Relaxed crystal structures

Rb2Ba3I8 (C2/m), relaxed in r2SCAN+rVV10:
{"group": "C2/m", "cell": {"a": 17.814, "b": 10.119, "c": 8.564, "beta": 109.69}, "sites": [["Rb", "4i", 0.267, 0, 0.8428], ["Ba", "2a", 0, 0, 0], ["Ba", "4h", 0, 0.261, 0.5], ["I", "4i", 0.1108, 0, 0.418], ["I", "4i", 0.378, 0, 0.5556], ["I", "8j", 0.1176, 0.2312, 0.9072]]}

Ba3H5I (Cmcm), relaxed in r2SCAN+rVV10:
{"group": "Cmcm", "cell": {"a": 4.352, "b": 14.002, "c": 12.683}, "sites": [["Ba", "4c", 0, 0.0888, 0.25], ["Ba", "8f", 0, 0.376, 0.0352], ["H", "4a", 0, 0, 0], ["H", "8f", 0, 0.1908, 0.065], ["H", "8f", 0, 0.4628, 0.6448], ["I", "4c", 0, 0.812, 0.25]]}

Ba3H5I (R3m), relaxed in r2SCAN+rVV10:
{"group": "R3m", "cell": {"a": 4.476, "c": 35.421}, "sites": [["Ba", "3a", 0, 0, 0.7404], ["Ba", "3a", 0, 0, 0.4907], ["Ba", "3a", 0, 0, 0.2641], ["H", "3a", 0, 0, 0.4132], ["H", "3a", 0, 0, 0.8138], ["H", "3a", 0, 0, 0.1097], ["H", "3a", 0, 0, 0.1945], ["H", "3a", 0, 0, 0.583], ["I", "3a", 0, 0, -0.0012]]}

Ba3H5I (P-6m2), relaxed in r2SCAN+rVV10:
{"group": "P-6m2", "cell": {"a": 4.453, "c": 11.015}, "sites": [["Ba", "2h", "1/3", "2/3", 0.2312], ["Ba", "1f", "2/3", "1/3", 0.5], ["H", "2i", "2/3", "1/3", 0.2554], ["H", "2g", 0, 0, 0.3578], ["H", "1d", "1/3", "2/3", 0.5], ["I", "1a", 0, 0, 0]]}

KBa2I5 (P21/c), relaxed in r2SCAN+rVV10:
{"group": "P2_1/c", "cell": {"a": 10.253, "b": 9.183, "c": 14.611, "beta": 90.34}, "sites": [["K", "4e", -0.0041, 0.0356, 0.326], ["Ba", "4e", 0.2444, 0.0801, 0.0077], ["Ba", "4e", 0.4999, 0.03, 0.3226], ["I", "4e", 0.0455, 0.6725, 0.402], ["I", "4e", 0.2602, 0.1952, 0.7774], ["I", "4e", 0.265, 0.0352, 0.5008], ["I", "4e", 0.2714, 0.6686, 0.6849], ["I", "4e", 0.4559, 0.6669, 0.4042]]}
